Relaxed structures from a DFT study of Ti(CH3)Cp adsorbed on Al-terminated Al3Ti(110)

They can include metastable forms and reference structures, such as a clean host or a free molecule. Learned potentials proposed many of the starting structures, and made any amorphous part.

A slab (Al66C6H8Ti19), relaxed in rev-vdW-DF2 with the first 48 atoms held:
99
Lattice="10.842 0 0 -2.7105 12.9145 0 0 0 25" pbc="T T F"
Al 1.355 2.152 6
Al 4.066 2.152 6
Al 6.776 2.152 6
Al 9.487 2.152 6
Al -1.355 6.457 6
Al 1.355 6.457 6
Al 4.066 6.457 6
Al 6.776 6.457 6
Al -1.355 10.762 6
Al 1.355 10.762 6
Al 4.066 10.762 6
Al 6.776 10.762 6
Al 0 0 7.355
Ti 2.711 0 7.355
Al 5.421 0 7.355
Ti 8.132 0 7.355
Ti 0 4.305 7.355
Al 2.71 4.305 7.355
Ti 5.421 4.305 7.355
Al 8.132 4.305 7.355
Al 0 8.61 7.355
Ti 2.711 8.61 7.355
Al 5.421 8.61 7.355
Ti 8.131 8.61 7.355
Al 1.355 2.152 8.71
Al 4.066 2.152 8.71
Al 6.776 2.152 8.71
Al 9.487 2.152 8.71
Al -1.355 6.457 8.71
Al 1.355 6.457 8.71
Al 4.066 6.457 8.71
Al 6.776 6.457 8.71
Al -1.355 10.762 8.71
Al 1.355 10.762 8.71
Al 4.066 10.762 8.71
Al 6.776 10.762 8.71
Ti 0 0 10.066
Al 2.711 0 10.066
Ti 5.421 0 10.066
Al 8.132 0 10.066
Al 0 4.305 10.066
Ti 2.71 4.305 10.066
Al 5.421 4.305 10.066
Ti 8.132 4.305 10.066
Ti 0 8.61 10.066
Al 2.711 8.61 10.066
Ti 5.421 8.61 10.066
Al 8.131 8.61 10.066
Al 1.356 6.458 11.347
Al 1.356 2.148 11.41
Al 4.07 2.147 11.41
Al 6.78 2.156 11.409
Al 9.491 2.155 11.414
Al 4.056 6.444 11.4
Al -1.354 6.461 11.429
Al 6.772 6.455 11.429
Al 1.356 10.766 11.402
Al 4.06 10.767 11.385
Al 6.774 10.768 11.375
Al -1.361 10.769 11.454
Ti 8.112 8.616 12.741
Ti 0.005 4.332 12.79
Ti 5.428 4.31 12.785
Ti 2.711 8.606 12.777
Ti 0.002 12.897 12.802
Ti 5.426 12.9 12.788
Al 2.723 4.262 12.938
Al 0 8.597 12.899
Al 5.404 8.592 12.915
Al 5.422 0.012 12.952
Al 8.14 4.343 13.01
Al -2.7 12.885 12.999
Al 1.416 6.425 13.946
Al 4.076 6.438 14.046
Al 6.776 10.732 14.016
Al 4.05 10.771 14.013
Al 4.072 2.148 14.072
Al 1.351 2.151 14.068
Al 6.787 2.154 14.062
Al 9.495 2.162 14.067
Al 6.757 6.457 14.13
Al 1.364 10.755 14.059
Al -1.348 6.505 14.238
Al -1.334 10.729 14.18
Ti 8.091 8.535 15.519
H 0.146 7.077 16.02
H 5.019 8.777 16.073
C -0.926 7.285 16.186
H 6.349 11.108 16.426
H -0.866 8.378 16.456
C 5.956 8.906 16.613
C 6.692 10.118 16.731
H -1.213 6.706 17.073
C 6.655 7.896 17.319
H 6.336 6.863 17.434
C 7.855 9.86 17.512
H 8.6 10.594 17.809
C 7.815 8.493 17.886
H 8.551 7.989 18.504

A slab (Al66C6H8Ti19), relaxed in rev-vdW-DF2 with the first 48 atoms held:
99
Lattice="10.842 0 0 -2.7105 12.9145 0 0 0 25" pbc="T T F"
Al 1.355 2.152 6
Al 4.066 2.152 6
Al 6.776 2.152 6
Al 9.487 2.152 6
Al -1.355 6.457 6
Al 1.355 6.457 6
Al 4.066 6.457 6
Al 6.776 6.457 6
Al -1.355 10.762 6
Al 1.355 10.762 6
Al 4.066 10.762 6
Al 6.776 10.762 6
Al 0 0 7.355
Ti 2.711 0 7.355
Al 5.421 0 7.355
Ti 8.132 0 7.355
Ti 0 4.305 7.355
Al 2.71 4.305 7.355
Ti 5.421 4.305 7.355
Al 8.132 4.305 7.355
Al 0 8.61 7.355
Ti 2.711 8.61 7.355
Al 5.421 8.61 7.355
Ti 8.131 8.61 7.355
Al 1.355 2.152 8.71
Al 4.066 2.152 8.71
Al 6.776 2.152 8.71
Al 9.487 2.152 8.71
Al -1.355 6.457 8.71
Al 1.355 6.457 8.71
Al 4.066 6.457 8.71
Al 6.776 6.457 8.71
Al -1.355 10.762 8.71
Al 1.355 10.762 8.71
Al 4.066 10.762 8.71
Al 6.776 10.762 8.71
Ti 0 0 10.066
Al 2.711 0 10.066
Ti 5.421 0 10.066
Al 8.132 0 10.066
Al 0 4.305 10.066
Ti 2.71 4.305 10.066
Al 5.421 4.305 10.066
Ti 8.132 4.305 10.066
Ti 0 8.61 10.066
Al 2.711 8.61 10.066
Ti 5.421 8.61 10.066
Al 8.131 8.61 10.066
Al 6.764 2.138 11.434
Al 9.492 2.136 11.416
Al 1.36 2.154 11.363
Al 4.06 2.154 11.392
Al -1.345 6.466 11.448
Al 1.36 6.46 11.396
Al 4.064 6.459 11.389
Al 6.775 6.466 11.388
Al -1.357 10.764 11.408
Al 1.354 10.762 11.413
Al 4.066 10.765 11.411
Al 6.776 10.765 11.409
Ti 2.71 0.007 12.773
Ti 8.125 0.002 12.77
Ti 0.007 4.294 12.781
Ti 5.427 4.316 12.775
Al 8.14 4.274 12.787
Ti 2.713 8.61 12.783
Ti 8.134 8.621 12.773
Al 2.722 4.323 12.937
Al 5.426 0.007 12.978
Al 10.831 0.024 12.981
Al -0.008 8.597 12.993
Al 5.429 8.626 12.986
Al 4.071 2.146 14.028
Al 1.394 2.168 13.973
Al 6.828 6.416 14.027
Al 1.367 6.464 14.04
Al 4.073 6.469 14.018
Al 6.762 2.194 14.125
Al 9.491 6.4 14.144
Al -1.347 10.755 14.061
Al 1.355 10.766 14.066
Al 4.06 10.781 14.065
Al 6.776 10.778 14.067
Al 9.451 2.208 14.178
Ti 8.173 4.263 15.525
H 10.268 1.638 16.032
C 9.636 2.526 16.274
H 6.403 6.858 16.338
H 5.203 4.435 16.475
H -0.478 3.247 16.685
C 6.86 5.928 16.684
C 6.188 4.685 16.861
H 8.971 2.146 17.06
C 8.141 5.836 17.311
H 8.868 6.639 17.394
C 7.041 3.83 17.587
H 6.821 2.801 17.862
C 8.241 4.542 17.875
H 9.094 4.156 18.425

A slab (Al66C6H8Ti19), relaxed in rev-vdW-DF2 with the first 48 atoms held:
99
Lattice="10.842 0 0 -2.7105 12.9145 0 0 0 25" pbc="T T F"
Al 1.355 2.152 6
Al 4.066 2.152 6
Al 6.776 2.152 6
Al 9.487 2.152 6
Al -1.355 6.457 6
Al 1.355 6.457 6
Al 4.066 6.457 6
Al 6.776 6.457 6
Al -1.355 10.762 6
Al 1.355 10.762 6
Al 4.066 10.762 6
Al 6.776 10.762 6
Al 0 0 7.355
Ti 2.711 0 7.355
Al 5.421 0 7.355
Ti 8.132 0 7.355
Ti 0 4.305 7.355
Al 2.71 4.305 7.355
Ti 5.421 4.305 7.355
Al 8.132 4.305 7.355
Al 0 8.61 7.355
Ti 2.711 8.61 7.355
Al 5.421 8.61 7.355
Ti 8.131 8.61 7.355
Al 1.355 2.152 8.71
Al 4.066 2.152 8.71
Al 6.776 2.152 8.71
Al 9.487 2.152 8.71
Al -1.355 6.457 8.71
Al 1.355 6.457 8.71
Al 4.066 6.457 8.71
Al 6.776 6.457 8.71
Al -1.355 10.762 8.71
Al 1.355 10.762 8.71
Al 4.066 10.762 8.71
Al 6.776 10.762 8.71
Ti 0 0 10.066
Al 2.711 0 10.066
Ti 5.421 0 10.066
Al 8.132 0 10.066
Al 0 4.305 10.066
Ti 2.71 4.305 10.066
Al 5.421 4.305 10.066
Ti 8.132 4.305 10.066
Ti 0 8.61 10.066
Al 2.711 8.61 10.066
Ti 5.421 8.61 10.066
Al 8.131 8.61 10.066
Al -1.358 10.761 11.348
Al 4.062 2.149 11.415
Al 6.772 2.149 11.409
Al 1.354 2.157 11.41
Al 9.482 2.157 11.41
Al 4.066 6.453 11.373
Al 6.782 6.452 11.383
Al 9.485 6.453 11.4
Al 1.353 10.76 11.424
Al 4.07 10.764 11.43
Al 6.785 10.775 11.401
Al 1.359 6.451 11.454
Ti 2.726 8.604 12.742
Ti -0.005 4.321 12.799
Ti 5.414 4.32 12.786
Ti 8.13 8.611 12.776
Ti -0.008 12.888 12.786
Ti 5.413 12.907 12.787
Al 10.828 0.038 12.94
Al -0.002 8.623 12.915
Al 5.439 8.624 12.909
Al 2.698 4.335 13.004
Al 8.127 4.29 12.951
Al 2.701 12.869 13.014
Al -1.418 10.786 13.946
Al 4.058 6.498 14.014
Al 6.788 6.451 14.01
Al 6.764 10.778 14.049
Al 4.055 2.142 14.067
Al 1.357 2.152 14.067
Al 6.761 2.151 14.061
Al 9.478 2.155 14.071
Al 9.47 6.46 14.057
Al 4.084 10.742 14.129
Al 1.319 6.481 14.18
Al 1.347 10.723 14.225
Ti 2.684 8.653 15.515
H -0.041 10.458 16.119
H 5.737 8.549 16.2
C 0.974 10.037 16.216
H 4.574 6.109 16.3
H 0.741 8.963 16.453
C 4.128 7.048 16.636
C 4.788 8.311 16.679
H 1.412 10.527 17.095
C 2.914 7.149 17.383
C 3.992 9.19 17.447
H 2.217 6.34 17.579
H 4.223 10.231 17.662
C 2.849 8.467 17.892
H 2.051 8.862 18.514

A slab (Al66C6H8Ti19), relaxed in rev-vdW-DF2 with the first 48 atoms held:
99
Lattice="10.842 0 0 -2.7105 12.9145 0 0 0 25" pbc="T T F"
Al 1.355 2.152 6
Al 4.066 2.152 6
Al 6.776 2.152 6
Al 9.487 2.152 6
Al -1.355 6.457 6
Al 1.355 6.457 6
Al 4.066 6.457 6
Al 6.776 6.457 6
Al -1.355 10.762 6
Al 1.355 10.762 6
Al 4.066 10.762 6
Al 6.776 10.762 6
Al 0 0 7.355
Ti 2.711 0 7.355
Al 5.421 0 7.355
Ti 8.132 0 7.355
Ti 0 4.305 7.355
Al 2.71 4.305 7.355
Ti 5.421 4.305 7.355
Al 8.132 4.305 7.355
Al 0 8.61 7.355
Ti 2.711 8.61 7.355
Al 5.421 8.61 7.355
Ti 8.131 8.61 7.355
Al 1.355 2.152 8.71
Al 4.066 2.152 8.71
Al 6.776 2.152 8.71
Al 9.487 2.152 8.71
Al -1.355 6.457 8.71
Al 1.355 6.457 8.71
Al 4.066 6.457 8.71
Al 6.776 6.457 8.71
Al -1.355 10.762 8.71
Al 1.355 10.762 8.71
Al 4.066 10.762 8.71
Al 6.776 10.762 8.71
Ti 0 0 10.066
Al 2.711 0 10.066
Ti 5.421 0 10.066
Al 8.132 0 10.066
Al 0 4.305 10.066
Ti 2.71 4.305 10.066
Al 5.421 4.305 10.066
Ti 8.132 4.305 10.066
Ti 0 8.61 10.066
Al 2.711 8.61 10.066
Ti 5.421 8.61 10.066
Al 8.131 8.61 10.066
Al 1.353 2.155 11.388
Al 4.064 2.161 11.388
Al 6.786 2.161 11.45
Al 9.491 2.155 11.396
Al 1.355 6.46 11.411
Al 4.066 6.46 11.409
Al 6.774 6.46 11.408
Al 9.485 6.457 11.413
Al 1.343 10.747 11.433
Al 4.071 10.745 11.416
Al -1.362 10.763 11.391
Al 6.78 10.764 11.363
Ti 2.716 0.011 12.775
Ti 0.001 4.306 12.783
Ti 5.423 4.316 12.773
Ti 2.704 8.611 12.769
Ti 8.13 8.616 12.773
Al 2.718 12.884 12.787
Ti 5.428 12.904 12.782
Al 0.011 0.018 12.938
Al 2.718 4.322 12.985
Al 8.122 4.291 12.994
Al 0.004 8.616 12.977
Al 5.41 8.633 12.98
Al 4.117 2.112 14.026
Al 1.362 2.166 14.017
Al 9.497 2.159 14.04
Al -1.351 10.755 14.028
Al 6.814 10.778 13.973
Al 6.779 2.094 14.147
Al -1.356 6.461 14.066
Al 1.349 6.476 14.065
Al 4.065 6.474 14.067
Al 6.784 6.451 14.061
Al 1.34 10.801 14.122
Al 4.029 10.817 14.178
Ti 2.743 12.866 15.526
H 4.852 10.253 16.032
H 3.708 2.559 16.349
C 4.209 11.133 16.275
H 2.47 0.153 16.434
C 4.144 1.618 16.692
H 4.928 11.86 16.692
C 3.452 0.382 16.839
H 3.545 10.743 17.056
C 5.414 1.497 17.334
H 6.152 2.287 17.439
C 1.573 12.416 17.562
H 1.334 11.386 17.817
C 5.488 0.193 17.879
H 3.615 12.702 18.438

A slab (Al66C6H8Ti19), relaxed in rev-vdW-DF2 with the first 48 atoms held:
99
Lattice="10.842 0 0 -2.7105 12.9145 0 0 0 25" pbc="T T F"
Al 1.355 2.152 6
Al 4.066 2.152 6
Al 6.776 2.152 6
Al 9.487 2.152 6
Al -1.355 6.457 6
Al 1.355 6.457 6
Al 4.066 6.457 6
Al 6.776 6.457 6
Al -1.355 10.762 6
Al 1.355 10.762 6
Al 4.066 10.762 6
Al 6.776 10.762 6
Al 0 0 7.355
Ti 2.711 0 7.355
Al 5.421 0 7.355
Ti 8.132 0 7.355
Ti 0 4.305 7.355
Al 2.71 4.305 7.355
Ti 5.421 4.305 7.355
Al 8.132 4.305 7.355
Al 0 8.61 7.355
Ti 2.711 8.61 7.355
Al 5.421 8.61 7.355
Ti 8.131 8.61 7.355
Al 1.355 2.152 8.71
Al 4.066 2.152 8.71
Al 6.776 2.152 8.71
Al 9.487 2.152 8.71
Al -1.355 6.457 8.71
Al 1.355 6.457 8.71
Al 4.066 6.457 8.71
Al 6.776 6.457 8.71
Al -1.355 10.762 8.71
Al 1.355 10.762 8.71
Al 4.066 10.762 8.71
Al 6.776 10.762 8.71
Ti 0 0 10.066
Al 2.711 0 10.066
Ti 5.421 0 10.066
Al 8.132 0 10.066
Al 0 4.305 10.066
Ti 2.71 4.305 10.066
Al 5.421 4.305 10.066
Ti 8.132 4.305 10.066
Ti 0 8.61 10.066
Al 2.711 8.61 10.066
Ti 5.421 8.61 10.066
Al 8.131 8.61 10.066
Al 1.355 10.762 11.348
Al 1.356 2.147 11.413
Al 4.067 2.153 11.412
Al 6.783 2.161 11.409
Al 9.49 2.153 11.408
Al 1.356 6.452 11.401
Al 4.059 6.452 11.387
Al 6.774 6.452 11.379
Al -1.354 10.758 11.431
Al 4.055 10.776 11.398
Al 6.771 10.765 11.428
Al 9.481 6.451 11.452
Ti 8.111 8.602 12.74
Ti 0 4.318 12.8
Ti 5.425 4.325 12.79
Ti 2.71 8.616 12.778
Ti 0.004 12.885 12.794
Ti 5.426 12.912 12.782
Al 5.434 0.046 12.937
Al 0 8.623 12.89
Al 5.405 8.627 12.921
Al 2.708 4.292 12.954
Al 8.142 4.337 12.993
Al -2.703 12.878 13.009
Al 1.415 10.798 13.949
Al 4.047 6.449 14.017
Al 6.771 6.485 14.021
Al 4.075 10.784 14.042
Al 1.359 2.137 14.069
Al 4.065 2.155 14.071
Al 6.784 2.166 14.066
Al 9.491 2.152 14.059
Al 1.36 6.465 14.058
Al 6.757 10.773 14.13
Al -1.341 6.493 14.173
Al -1.35 10.711 14.247
Ti 8.057 8.702 15.519
H 4.984 8.41 16.04
H 0.175 9.994 15.961
C -0.904 9.882 16.17
H 6.376 6.135 16.503
H -0.918 8.79 16.458
C 5.918 8.33 16.596
C 6.679 7.143 16.785
H -1.111 10.488 17.061
C 6.58 9.392 17.263
H 6.227 10.418 17.334
C 7.821 7.469 17.569
H 8.583 6.771 17.906
C 7.744 8.852 17.874
H 8.457 9.404 18.478
